Relaxed point defects in MgZn3O4 (Pmn21)

Each is one defect in a periodic cell, named by the atoms that it adds and removes. Nearby atoms may have rearranged, and its site needn't be the most stable one. Unless it was free, the lattice is the bulk crystal's, which may come from another functional.

One interstitial O atom (Mg8O33Zn24, charge -1, atomic moments summing to 0.9 μB), loosely relaxed in r2SCAN:
65
Lattice="6.4859 5.6161 -5.1867 6.4859 -5.6161 -5.1867 -6.4859 5.6161 -5.1867" pbc="T T T"
O 7.983 3.8 -13.526
Mg 6.275 4.664 -12.813
O 4.276 5.297 -11.748
O 1.57 1.812 -10.963
O 4.825 1.92 -10.977
O 8.088 1.872 -11.022
O 1.68 7.444 -10.953
O 6.622 4.656 -10.848
Mg 9.713 0.923 -10.54
Zn 4.865 3.821 -10.355
Zn 0.03 6.536 -10.351
Mg 3.333 6.488 -10.365
Zn -0.048 0.864 -10.309
Mg 3.218 0.978 -10.342
Zn 6.471 1.022 -10.337
Zn 8.188 3.687 -10.298
Zn 1.594 9.334 -10.317
Zn 1.391 3.59 -10.211
O 3.026 4.547 -10.085
O 9.657 1.003 -8.602
O -1.603 9.242 -8.579
O 8.093 -1.866 -8.392
O 3.202 0.933 -8.38
O 6.486 0.922 -8.362
O -0.016 6.493 -8.371
O 4.844 -1.803 -8.311
O -0.073 0.881 -8.337
O -1.654 3.699 -8.323
O 4.932 3.711 -8.318
O 8.12 3.736 -8.325
O 3.246 6.633 -8.335
O 1.455 3.649 -8.213
Zn 9.75 -0.933 -8.055
Zn 3.19 4.635 -7.95
Zn 4.846 1.848 -7.774
Zn 8.116 1.859 -7.756
Mg 6.51 4.69 -7.795
Zn -1.627 7.479 -7.78
Zn 1.58 7.521 -7.813
Zn 3.16 -0.95 -7.735
Mg 6.487 -0.928 -7.747
Zn -1.731 1.774 -7.672
Zn 1.552 1.778 -7.693
Zn -3.249 4.652 -7.699
Mg -0.086 4.665 -7.681
O 3.225 4.656 -5.897
O 4.879 -3.758 -5.795
O 6.445 -0.962 -5.786
O 3.268 -0.943 -5.757
O 4.863 1.775 -5.802
O 6.5 4.656 -5.839
O 1.644 1.844 -5.721
O -1.588 2.021 -5.689
O -3.283 4.726 -5.724
O -0.021 4.752 -5.73
Zn 4.862 3.688 -5.343
Zn -0.026 0.943 -5.164
Zn 1.605 3.747 -5.235
Zn 4.841 -1.92 -5.112
Mg 3.25 0.905 -5.135
Zn -1.645 3.84 -5.092
O -0.005 0.945 -3.175
O 3.229 0.904 -3.169
Zn -1.606 1.922 -2.587
Zn 1.615 1.873 -2.573

O in place of one Mg atom (Mg7O33Zn24, charge +2), loosely relaxed in r2SCAN:
64
Lattice="6.4859 5.6161 -5.1867 6.4859 -5.6161 -5.1867 -6.4859 5.6161 -5.1867" pbc="T T T"
O 4.876 3.711 -13.585
O 8.102 3.706 -13.584
Mg 6.49 4.651 -12.969
O 1.62 1.889 -11
O 4.821 1.868 -10.98
O 8.155 1.87 -10.98
O 3.23 4.668 -11.001
O 6.488 4.664 -10.998
O 1.603 7.444 -10.948
Mg 3.208 0.947 -10.355
Mg 9.769 0.95 -10.356
Zn 1.607 3.747 -10.355
Zn 4.854 3.76 -10.367
Zn 8.123 3.763 -10.366
Mg 3.244 6.524 -10.392
Zn 1.581 9.336 -10.386
Zn 6.488 1.197 -10.335
Zn 0.001 6.494 -10.332
O 4.898 -1.841 -8.463
O 8.08 -1.84 -8.462
O 0.004 0.899 -8.389
O 3.249 0.922 -8.385
O 6.491 0.921 -8.425
O 9.73 0.926 -8.386
O -1.769 3.676 -8.436
O 1.786 3.672 -8.437
O 4.899 3.724 -8.39
O 8.082 3.727 -8.389
O 3.286 6.555 -8.425
O 0.001 6.496 -8.256
Zn 3.24 -0.957 -7.786
Zn 9.735 -0.953 -7.788
Mg 6.489 -0.927 -7.794
Zn -1.601 1.861 -7.807
Zn 1.608 1.86 -7.802
Zn 4.866 1.866 -7.758
Zn 8.113 1.869 -7.757
Zn 3.29 4.693 -7.795
Mg 6.489 4.697 -7.787
Zn -1.713 7.49 -7.76
Zn 1.715 7.484 -7.76
O -0.007 4.865 -7.541
O -0.001 4.846 -6.24
O 4.872 -3.724 -5.813
O 6.49 -0.955 -5.833
O 3.261 -0.947 -5.813
O 4.885 1.829 -5.762
O -1.627 1.858 -5.821
O 1.63 1.859 -5.817
O -3.284 4.709 -5.81
O 3.287 4.712 -5.81
O 6.487 4.694 -5.822
Zn 6.488 -4.665 -5.19
Zn 4.886 -1.866 -5.171
Zn 0.001 0.932 -5.193
Mg 3.245 0.909 -5.203
Zn -1.822 3.649 -5.19
Zn 1.822 3.654 -5.192
Zn 4.906 3.72 -5.201
O 0.003 0.937 -3.22
O 3.208 0.939 -3.236
Zn 3.208 -0.926 -2.606
Zn -1.588 1.898 -2.6
Zn 1.594 1.897 -2.601

O in place of one Mg atom (Mg7O33Zn24, charge -2), loosely relaxed in r2SCAN:
64
Lattice="6.4859 5.6161 -5.1867 6.4859 -5.6161 -5.1867 -6.4859 5.6161 -5.1867" pbc="T T T"
O 4.88 3.762 -13.546
O 8.123 3.77 -13.536
Zn 3.246 4.644 -12.939
Mg 6.506 4.627 -12.933
O 1.622 1.862 -10.984
O 4.831 1.883 -10.994
O 8.153 1.908 -10.978
O 3.257 4.719 -10.975
O 6.508 4.674 -10.971
O 1.68 7.497 -11.004
Zn 0.01 0.939 -10.367
Mg 9.734 0.923 -10.4
Zn 6.497 1.037 -10.383
Zn 1.566 3.789 -10.4
Zn 4.853 3.753 -10.363
Mg 3.23 0.973 -10.318
Zn 8.168 3.774 -10.348
Mg 3.245 6.56 -10.339
Zn 1.595 9.331 -10.314
O -1.842 3.446 -8.605
O 1.758 3.651 -8.509
O 0.045 6.808 -8.544
O 4.831 -1.915 -8.434
O 8.177 -1.926 -8.369
O 0.022 0.854 -8.386
O 3.26 0.945 -8.367
O 9.699 0.879 -8.442
O 6.496 1.082 -8.354
O 4.904 3.793 -8.396
O 8.126 3.803 -8.371
O 3.27 6.543 -8.385
Mg 6.497 -0.901 -8.146
Zn 3.285 -0.945 -7.819
Zn -1.617 1.705 -7.768
Zn 1.587 1.914 -7.796
Zn 4.852 1.932 -7.766
Zn 8.153 1.916 -7.781
Zn 3.194 4.653 -7.802
Mg 6.498 4.681 -7.759
Zn -1.579 7.414 -7.805
Zn 1.634 7.471 -7.783
Zn -3.244 4.761 -7.69
O -1.226 4.33 -7.508
O 6.513 -0.908 -6.043
O 4.867 -3.769 -5.808
O 3.28 -0.913 -5.815
O -1.63 1.821 -5.812
O 1.63 1.85 -5.806
O 4.845 1.879 -5.801
O 3.275 4.681 -5.811
O 6.476 4.673 -5.799
O -3.335 4.735 -5.708
Zn -1.574 3.794 -5.445
Zn 4.968 -1.841 -5.343
Zn 0.006 0.947 -5.171
Mg 3.253 0.937 -5.213
Zn 6.51 0.9 -5.237
Zn 1.665 3.725 -5.214
Zn 4.874 3.722 -5.14
O 0.065 4.752 -5.108
O 3.235 0.952 -3.257
O 0.014 0.912 -3.197
Zn -1.603 1.89 -2.613
Zn 1.628 1.867 -2.577

O in place of one Mg atom (Mg7O33Zn24, charge -4), loosely relaxed in r2SCAN:
64
Lattice="6.4859 5.6161 -5.1867 6.4859 -5.6161 -5.1867 -6.4859 5.6161 -5.1867" pbc="T T T"
O 4.775 3.771 -13.426
O 8.2 3.769 -13.43
Mg 6.488 4.555 -12.965
Zn 3.195 4.682 -12.879
O 1.805 7.432 -11.233
O 1.593 1.823 -10.971
O 6.489 4.655 -10.993
O 4.744 1.882 -10.867
O 8.236 1.881 -10.87
O 3.202 4.69 -10.916
Zn 6.491 0.829 -10.624
Mg 3.192 0.867 -10.387
Mg 9.786 0.867 -10.386
Zn 4.836 3.728 -10.388
Zn 8.141 3.727 -10.387
Mg 3.235 6.527 -10.35
Zn 0.004 0.882 -10.323
Zn 1.539 3.746 -10.349
Zn 1.511 9.138 -10.24
O 0 7.871 -9.362
O -1.757 3.582 -8.46
O 1.762 3.586 -8.46
O 3.201 0.862 -8.447
O 9.775 0.865 -8.446
O 6.49 0.993 -8.427
O 4.892 3.829 -8.407
O 8.087 3.83 -8.407
O 3.192 6.53 -8.391
O 4.801 -1.967 -8.32
O 8.177 -1.964 -8.32
O 0.004 0.821 -8.347
Mg 6.488 -0.966 -8.127
Zn 4.818 1.901 -7.995
Zn 8.159 1.903 -7.988
Zn -1.596 1.833 -7.763
Zn 1.602 1.835 -7.766
Zn -3.169 4.639 -7.756
Zn 3.177 4.635 -7.756
Zn -1.406 7.376 -7.827
Zn 1.412 7.373 -7.826
Zn 3.296 -0.938 -7.695
Mg 6.489 4.671 -7.731
O 0.002 6.149 -7.372
O 4.682 1.817 -6.052
O 6.487 -0.937 -6.004
O 4.899 -3.794 -5.783
O -1.621 1.791 -5.768
O 1.626 1.793 -5.771
O -3.316 4.607 -5.768
O 3.32 4.606 -5.767
O 6.488 4.658 -5.787
O 3.287 -0.927 -5.732
Zn 6.486 0.954 -5.55
Zn 4.95 -1.871 -5.162
Zn 0.004 0.896 -5.153
Mg 3.255 0.91 -5.166
Zn -1.695 3.683 -5.182
Zn 1.699 3.682 -5.18
Zn 4.978 3.521 -5.054
O 0.002 4.516 -5.024
O 0.004 0.909 -3.173
O 3.302 0.916 -3.206
Zn -1.665 1.817 -2.56
Zn 1.67 1.819 -2.562

O in place of one Mg atom (Mg7O33Zn24, charge +1, atomic moments summing to 0.9 μB), loosely relaxed in r2SCAN:
64
Lattice="6.4859 5.6161 -5.1867 6.4859 -5.6161 -5.1867 -6.4859 5.6161 -5.1867" pbc="T T T"
O 4.859 3.746 -13.592
O 8.12 3.743 -13.592
Mg 6.49 4.649 -12.975
O 1.622 1.882 -11
O 4.828 1.867 -10.998
O 8.148 1.867 -10.997
O 3.22 4.667 -10.998
O 6.488 4.664 -11.007
O 1.623 7.464 -10.983
Mg 3.217 0.948 -10.364
Mg 9.759 0.949 -10.365
Zn 4.846 3.762 -10.374
Zn 8.131 3.763 -10.375
Mg 3.236 6.518 -10.393
Zn 1.594 9.345 -10.386
Zn 6.488 1.185 -10.334
Zn 1.582 3.747 -10.339
O 4.897 -1.856 -8.451
O 8.081 -1.858 -8.451
O 0.008 0.887 -8.401
O 3.251 0.919 -8.403
O 6.49 0.921 -8.425
O 9.726 0.919 -8.403
O -1.733 3.663 -8.416
O 1.737 3.672 -8.419
O 4.888 3.74 -8.399
O 8.09 3.741 -8.399
O 3.277 6.553 -8.428
O 0.005 6.76 -8.436
Zn 3.256 -0.946 -7.781
Mg 6.489 -0.932 -7.805
Zn 9.72 -0.947 -7.782
Zn -1.591 1.845 -7.799
Zn 1.602 1.859 -7.798
Zn 4.854 1.874 -7.781
Zn 8.123 1.876 -7.78
Zn 3.251 4.682 -7.794
Mg 6.488 4.684 -7.794
Zn -1.69 7.501 -7.785
Zn 1.699 7.498 -7.784
O -0.027 4.789 -7.329
O 0.001 4.703 -6.006
O 6.488 -0.93 -5.855
O 4.871 -3.735 -5.812
O 3.273 -0.951 -5.81
O -1.631 1.841 -5.812
O 1.636 1.841 -5.81
O 4.868 1.847 -5.796
O -3.27 4.708 -5.809
O 3.274 4.709 -5.808
O 6.487 4.685 -5.828
Zn 6.49 -4.671 -5.195
Zn 4.912 -1.871 -5.151
Zn 0.002 0.926 -5.19
Mg 3.255 0.901 -5.207
Zn 6.489 0.896 -5.191
Zn -1.803 3.644 -5.184
Zn 1.806 3.645 -5.186
Zn 4.894 3.728 -5.201
O 0.004 0.927 -3.219
O 3.22 0.935 -3.241
Zn 3.24 -0.936 -2.607
Zn -1.596 1.885 -2.597
Zn 1.606 1.88 -2.597

O in place of one Mg atom (Mg7O33Zn24, charge -1, atomic moments summing to 0.9 μB), loosely relaxed in r2SCAN:
64
Lattice="6.4859 5.6161 -5.1867 6.4859 -5.6161 -5.1867 -6.4859 5.6161 -5.1867" pbc="T T T"
O 4.893 3.763 -13.569
O 8.109 3.737 -13.549
Zn 3.261 4.66 -12.954
Mg 6.507 4.643 -12.946
O 1.632 1.844 -10.991
O 4.838 1.879 -11.007
O 8.14 1.889 -10.99
O 3.263 4.722 -10.991
O 6.496 4.685 -10.987
O 1.671 7.49 -10.983
Zn 0.015 0.939 -10.371
Mg 9.723 0.923 -10.388
Zn 6.487 1.013 -10.387
Zn 4.851 3.745 -10.372
Zn 8.12 3.746 -10.369
Zn 1.587 3.776 -10.403
Mg 3.246 0.955 -10.342
Mg 3.253 6.555 -10.349
Zn 1.599 9.329 -10.327
O -1.743 3.595 -8.542
O 1.735 3.661 -8.504
O 0.014 6.685 -8.506
O 8.193 -1.913 -8.37
O 0.025 0.877 -8.386
O 3.258 0.919 -8.385
O 9.728 0.937 -8.424
O 6.499 1.07 -8.356
O 4.893 3.779 -8.403
O 8.107 3.789 -8.387
O 3.268 6.542 -8.395
O 4.818 -1.912 -8.342
Mg 6.513 -0.901 -8.125
Zn 3.239 -0.946 -7.778
Zn -1.593 1.721 -7.758
Zn 1.61 1.92 -7.796
Zn 4.848 1.921 -7.769
Zn 8.136 1.913 -7.758
Zn 3.19 4.643 -7.808
Mg 6.477 4.683 -7.775
Zn 1.614 7.429 -7.793
Zn -1.586 7.452 -7.814
O -1.082 4.442 -7.64
O 6.524 -0.916 -6.028
O 4.861 -3.758 -5.773
O 3.258 -0.923 -5.779
O 1.638 1.847 -5.805
O -1.626 1.873 -5.81
O 4.854 1.877 -5.799
O -3.268 4.693 -5.765
O 3.268 4.688 -5.811
O 6.495 4.676 -5.813
Zn 4.948 -1.841 -5.45
Zn 0.012 0.949 -5.177
Mg 3.259 0.942 -5.21
Zn 6.504 0.891 -5.235
Zn 1.664 3.718 -5.213
Zn 4.875 3.736 -5.169
Zn -1.612 3.757 -5.224
O 0.03 4.714 -5.105
O 3.241 0.952 -3.254
O 0.008 0.92 -3.199
Zn -1.617 1.86 -2.588
Zn 1.625 1.878 -2.584
Zn 3.14 -0.825 -2.531

O in place of one Mg atom (Mg7O33Zn24, charge -3, atomic moments summing to 0.9 μB), relaxed in r2SCAN:
64
Lattice="6.4859 5.6161 -5.1867 6.4859 -5.6161 -5.1867 -6.4859 5.6161 -5.1867" pbc="T T T"
O 4.811 3.765 -13.495
O 8.168 3.766 -13.496
Mg 6.489 4.581 -12.962
Zn 3.217 4.656 -12.911
O 1.732 7.466 -11.16
O 1.596 1.809 -10.982
O 6.488 4.663 -10.995
O 4.76 1.908 -10.915
O 8.216 1.908 -10.915
O 3.204 4.696 -10.947
Zn 6.489 0.906 -10.53
Mg 3.207 0.893 -10.375
Mg 9.768 0.892 -10.375
Zn 1.545 3.735 -10.373
Zn 4.834 3.758 -10.367
Zn 8.142 3.759 -10.367
Mg 3.222 6.535 -10.363
Zn 0.002 0.877 -10.332
Zn 1.587 9.211 -10.269
O 0.004 7.514 -9.093
O -1.758 3.589 -8.483
O 1.764 3.592 -8.483
O 4.802 -1.966 -8.357
O 8.175 -1.964 -8.356
O 0.003 0.835 -8.359
O 3.228 0.872 -8.429
O 9.749 0.87 -8.43
O 6.489 1.006 -8.423
O 4.893 3.813 -8.394
O 8.086 3.814 -8.395
O 3.203 6.523 -8.4
Mg 6.488 -0.966 -8.132
Zn 4.824 1.904 -7.93
Zn 8.154 1.905 -7.931
Zn -1.598 1.843 -7.782
Zn 1.602 1.846 -7.782
Zn -3.169 4.636 -7.775
Zn 3.176 4.634 -7.773
Zn -1.482 7.355 -7.772
Zn 1.49 7.356 -7.772
Zn 3.276 -0.96 -7.726
Mg 6.489 4.664 -7.719
O 0.005 6.057 -7.322
O 6.487 -0.969 -6.038
O 4.759 1.85 -5.972
O 4.893 -3.808 -5.795
O 3.284 -0.92 -5.761
O -1.632 1.804 -5.784
O 1.635 1.805 -5.785
O -3.29 4.642 -5.786
O 3.293 4.64 -5.784
O 6.488 4.612 -5.758
Zn 6.49 0.894 -5.513
Zn 4.943 -1.882 -5.187
Zn 0.003 0.913 -5.163
Mg 3.268 0.92 -5.177
Zn -1.677 3.693 -5.21
Zn 1.679 3.693 -5.209
Zn 4.904 3.594 -5.082
O 0.001 4.583 -5.09
O 0.003 0.896 -3.181
O 3.289 0.909 -3.213
Zn -1.652 1.818 -2.574
Zn 1.657 1.82 -2.574

O in place of one Zn atom (Mg8O33Zn23, charge +2), loosely relaxed in r2SCAN:
64
Lattice="6.4859 5.6161 -5.1867 6.4859 -5.6161 -5.1867 -6.4859 5.6161 -5.1867" pbc="T T T"
O 4.831 3.72 -13.54
O 8.136 3.721 -13.54
Mg 6.483 4.522 -12.941
O 1.832 1.968 -11.059
O 4.875 1.896 -10.969
O 8.091 1.897 -10.971
O 3.244 4.698 -10.967
O 6.481 4.698 -11
O 1.619 7.53 -10.985
Mg 3.293 0.915 -10.362
Zn 6.483 0.946 -10.365
Mg 9.671 0.915 -10.361
Zn 1.603 3.746 -10.411
Zn -0.002 6.58 -10.369
Mg 3.246 6.569 -10.405
Zn 4.863 3.756 -10.338
Zn 8.099 3.756 -10.34
Zn 1.782 9.321 -10.281
O -0.004 0.642 -10.164
O -0.008 0.72 -8.707
O 4.881 -1.878 -8.428
O 8.086 -1.878 -8.427
O 3.271 0.908 -8.398
O 6.486 0.933 -8.392
O 9.699 0.908 -8.398
O -1.601 3.748 -8.427
O 1.597 3.748 -8.426
O -0.002 6.562 -8.389
O 3.251 6.55 -8.437
O 4.908 3.794 -8.337
O 8.059 3.795 -8.339
Mg 6.483 -0.929 -7.802
Zn -1.721 1.917 -7.844
Zn 1.734 1.924 -7.833
Zn 4.893 1.898 -7.787
Zn 8.079 1.899 -7.788
Mg -0.002 4.691 -7.805
Zn 3.23 4.679 -7.807
Zn -1.643 7.45 -7.753
Zn 1.639 7.451 -7.755
Zn 3.281 -0.97 -7.748
Zn 9.687 -0.969 -7.748
Mg 6.484 4.767 -7.736
O 4.644 -3.646 -5.874
O -1.609 1.85 -5.892
O 1.605 1.85 -5.885
O 3.233 -0.917 -5.781
O 6.482 -0.903 -5.825
O 4.86 1.914 -5.797
O -3.214 4.685 -5.818
O -0.003 4.695 -5.841
O 3.209 4.686 -5.818
O 6.481 4.876 -5.482
Zn 4.875 -1.868 -5.226
Zn -0.003 0.952 -5.195
Mg 3.235 0.951 -5.213
Zn -1.584 3.719 -5.217
Zn 1.58 3.722 -5.215
Zn 4.701 3.706 -5.096
O 3.231 0.933 -3.246
O -0.002 0.981 -3.215
Zn 3.252 -0.941 -2.619
Zn -1.629 1.875 -2.582
Zn 1.624 1.875 -2.58

O in place of one Zn atom (Mg8O33Zn23, charge -2), loosely relaxed in r2SCAN:
64
Lattice="6.4859 5.6161 -5.1867 6.4859 -5.6161 -5.1867 -6.4859 5.6161 -5.1867" pbc="T T T"
O 4.86 3.73 -13.575
O 8.131 3.703 -13.562
Mg 6.501 4.602 -12.951
Zn 3.225 4.641 -12.936
O 1.803 1.959 -11.073
O 4.877 1.814 -10.984
O 8.152 1.798 -10.965
O 6.491 4.531 -10.966
O 3.261 4.683 -10.967
O 1.662 7.451 -10.949
Mg 3.223 0.932 -10.383
Zn 6.502 0.943 -10.351
Zn 1.601 3.698 -10.389
Zn 4.84 3.686 -10.372
Zn 8.146 3.684 -10.387
Mg 3.279 6.541 -10.417
Zn 1.623 9.367 -10.373
Mg 9.793 0.893 -10.308
Zn 0.013 6.625 -10.348
O 8.076 -1.863 -8.392
O 4.896 -1.838 -8.41
O 3.28 0.94 -8.417
O 6.475 0.94 -8.372
O 4.864 3.74 -8.402
O 8.132 3.737 -8.419
O -1.609 3.792 -8.405
O 1.612 3.772 -8.396
O 0.019 6.547 -8.364
O 3.278 6.535 -8.445
O 9.639 0.903 -8.341
Zn -1.563 1.819 -8.032
Zn 3.251 -0.937 -7.795
Mg 6.495 -0.918 -7.773
O 0.073 0.865 -7.795
Zn 1.658 1.89 -7.81
Mg 0.008 4.68 -7.774
Zn 3.253 4.673 -7.785
Mg 6.503 4.689 -7.83
Zn -1.636 7.477 -7.771
Zn 1.679 7.451 -7.757
Zn 4.872 1.896 -7.732
Zn 8.084 1.901 -7.726
Zn -3.249 4.665 -7.75
O 4.557 -3.442 -6.016
O 6.522 4.394 -5.953
O 3.2 -0.865 -5.817
O 6.505 -0.874 -5.812
O 4.837 1.842 -5.765
O -1.668 1.903 -5.836
O 1.696 1.927 -5.779
O -3.223 4.685 -5.78
O 0.012 4.693 -5.817
O 3.238 4.684 -5.81
Zn 0.008 0.915 -5.503
Zn 4.864 -1.703 -5.173
Mg 3.224 0.963 -5.157
Zn -1.6 3.722 -5.217
Zn 1.627 3.753 -5.172
Zn 4.904 3.796 -5.204
O 5.272 -4.291 -4.945
O 0.023 0.899 -3.37
O 3.252 0.912 -3.214
Zn -1.533 1.856 -2.75
Zn 1.566 1.837 -2.576

O in place of one Zn atom (Mg8O33Zn23, charge -1, atomic moments summing to 0.9 μB), loosely relaxed in r2SCAN:
64
Lattice="6.4859 5.6161 -5.1867 6.4859 -5.6161 -5.1867 -6.4859 5.6161 -5.1867" pbc="T T T"
O 4.853 3.733 -13.577
O 8.109 3.726 -13.576
Mg 6.482 4.633 -12.97
Zn 3.231 4.656 -12.942
O 1.799 1.961 -11.085
O 4.883 1.833 -10.978
O 8.167 1.814 -10.964
O 6.497 4.562 -10.984
O 3.261 4.721 -10.973
O 1.64 7.501 -10.961
Mg 3.225 0.943 -10.388
Zn 6.506 0.943 -10.365
Zn 1.627 3.697 -10.395
Zn 4.837 3.71 -10.38
Zn 8.125 3.691 -10.361
Mg 3.235 6.561 -10.373
Zn 1.594 9.408 -10.381
Mg 9.767 0.863 -10.323
Zn 0.013 6.615 -10.349
O 4.889 -1.839 -8.376
O 8.088 -1.845 -8.408
O 3.266 0.93 -8.417
O 6.488 0.937 -8.384
O 9.693 0.941 -8.367
O -1.607 3.744 -8.403
O 8.111 3.75 -8.39
O 1.615 3.773 -8.405
O 4.872 3.75 -8.402
O 0.011 6.543 -8.369
O 3.265 6.553 -8.402
O 0.015 0.912 -7.867
Zn 3.23 -0.938 -7.79
Mg 6.505 -0.916 -7.772
Zn -1.627 1.857 -7.798
Zn 1.644 1.891 -7.83
Zn 4.869 1.887 -7.773
Zn -3.245 4.67 -7.763
Mg 0.008 4.675 -7.779
Zn 3.249 4.666 -7.787
Mg 6.49 4.711 -7.813
Zn -1.637 7.481 -7.765
Zn 1.641 7.479 -7.756
Zn 8.087 1.895 -7.747
O 4.703 -3.575 -5.957
O 6.459 4.516 -5.892
O 3.237 -0.932 -5.804
O 6.515 -0.883 -5.808
O 4.848 1.835 -5.797
O 1.696 1.899 -5.8
O -3.239 4.69 -5.788
O -0.004 4.686 -5.82
O 3.227 4.666 -5.815
O -1.667 1.901 -5.75
Zn 0.031 0.91 -5.443
Zn 4.898 -1.725 -5.163
Mg 3.24 0.933 -5.187
Zn 1.613 3.735 -5.187
Zn 4.859 3.742 -5.195
Zn -1.62 3.759 -5.188
O 5.411 -4.534 -5.122
O 0.04 0.914 -3.352
O 3.269 0.904 -3.24
Zn -1.539 1.863 -2.822
Zn 1.609 1.858 -2.593

O in place of one Zn atom (Mg8O33Zn23, charge -3, atomic moments summing to 0.9 μB), loosely relaxed in r2SCAN:
64
Lattice="6.4859 5.6161 -5.1867 6.4859 -5.6161 -5.1867 -6.4859 5.6161 -5.1867" pbc="T T T"
O 4.909 3.691 -13.597
O 8.096 3.68 -13.549
Mg 6.498 4.642 -12.95
O 3.349 4.64 -11.193
O 1.631 1.83 -11.136
O 4.795 1.849 -10.952
O 8.108 1.844 -10.966
O 6.483 4.61 -10.978
O 1.614 7.407 -10.918
Zn 1.618 3.699 -10.676
Zn 6.445 0.958 -10.374
Mg 9.761 0.961 -10.388
Zn 4.83 3.71 -10.359
Zn 0.062 0.932 -10.317
Mg 3.185 0.9 -10.348
Zn 8.103 3.706 -10.338
Zn 0.025 6.397 -10.258
Zn 1.622 9.286 -10.341
Mg 3.106 6.322 -10.203
O 1.646 4.823 -9.147
O 8.102 -1.805 -8.451
O 3.406 0.768 -8.46
O 4.873 -1.924 -8.429
O -0.166 0.777 -8.438
O 6.505 0.994 -8.4
O 9.705 1.005 -8.436
O -1.539 3.729 -8.365
O 4.846 3.731 -8.379
O 8.104 3.731 -8.359
O -0.083 6.559 -8.275
O 3.323 6.588 -8.246
Mg 6.453 -0.903 -7.952
Zn 9.774 -0.908 -7.957
Zn 3.244 -0.987 -7.773
Zn 4.798 1.839 -7.76
Zn -3.196 4.619 -7.771
Mg 0.165 4.594 -7.78
Zn 3.135 4.579 -7.767
Mg 6.469 4.632 -7.757
Zn 1.613 7.408 -7.772
Zn -1.576 1.828 -7.744
Zn 8.112 1.854 -7.707
Zn -1.683 7.486 -7.732
O 1.654 3.324 -7.386
O 6.382 -0.953 -6.013
O 4.901 -3.744 -5.752
O 3.242 -0.998 -5.77
O 4.892 1.807 -5.767
O -3.282 4.641 -5.803
O 6.529 4.633 -5.812
O -1.769 1.761 -5.75
O -0.101 4.707 -5.747
O 3.337 4.724 -5.704
Zn 1.627 3.679 -5.374
Zn 4.906 -1.891 -5.159
Zn -0.096 0.892 -5.198
Mg 3.259 0.88 -5.209
O 1.585 1.762 -5.225
Zn -1.67 3.657 -5.21
Zn 4.906 3.695 -5.194
O -0.052 0.838 -3.167
O 3.296 0.844 -3.217
Zn 1.617 1.86 -2.884
Zn -1.555 1.884 -2.529

Mg in place of one O atom (Mg9O31Zn24, charge +4), relaxed in r2SCAN:
64
Lattice="6.4859 5.6161 -5.1867 6.4859 -5.6161 -5.1867 -6.4859 5.6161 -5.1867" pbc="T T T"
O 4.859 3.862 -13.578
O 8.119 3.864 -13.575
Zn 3.238 4.663 -12.881
Mg 6.488 4.757 -12.941
O 4.888 1.921 -11.031
O 8.102 1.922 -11.023
O 6.482 4.707 -10.979
O 1.723 7.569 -10.989
O 3.242 4.731 -10.922
O 1.669 1.832 -10.832
Mg 3.358 0.9 -10.46
Mg 9.639 0.913 -10.434
Zn 1.694 3.711 -10.435
Zn 8.107 3.792 -10.358
Mg 3.288 6.584 -10.361
Zn 1.61 9.443 -10.356
Zn -0.013 0.946 -10.307
Zn 4.865 3.786 -10.35
Zn 6.494 1.364 -10.206
Mg 0.001 4.91 -8.719
O 3.436 0.837 -8.495
O 9.55 0.844 -8.476
O 0.006 6.769 -8.499
O 4.839 3.785 -8.379
O 8.127 3.783 -8.386
O 3.243 6.577 -8.397
O 4.915 -1.903 -8.256
O 6.485 0.918 -8.346
O -0.004 1.098 -8.256
O 8.055 -1.904 -8.221
Zn 1.876 1.76 -8.162
O -1.456 3.704 -8.24
O 1.462 3.705 -8.248
Zn -1.904 1.769 -7.983
Zn 4.877 1.941 -7.756
Zn 8.088 1.939 -7.757
Zn -3.189 4.684 -7.811
Zn 3.184 4.684 -7.789
Zn -1.629 7.59 -7.825
Zn 1.639 7.592 -7.815
Zn 3.255 -0.951 -7.689
Mg 6.484 4.666 -7.745
Mg 6.478 -0.903 -7.617
Mg 0.035 2.797 -6.984
O -1.51 1.983 -5.878
O 1.498 1.991 -5.845
O 4.763 1.953 -5.802
O -3.195 4.675 -5.837
O 3.182 4.682 -5.814
O 6.485 4.729 -5.781
O 4.823 -3.779 -5.685
O 3.249 -0.88 -5.732
O 6.477 -0.866 -5.567
Zn 6.485 1.26 -5.304
Zn 4.776 -1.926 -5.206
Mg 3.182 0.981 -5.184
Zn 4.871 3.827 -5.174
Zn 0.004 0.863 -5.038
Zn -1.992 3.593 -4.898
Zn 1.987 3.591 -4.868
O 3.24 0.967 -3.206
O 0.001 0.922 -3.117
Zn -1.62 1.803 -2.483
Zn 1.615 1.797 -2.463
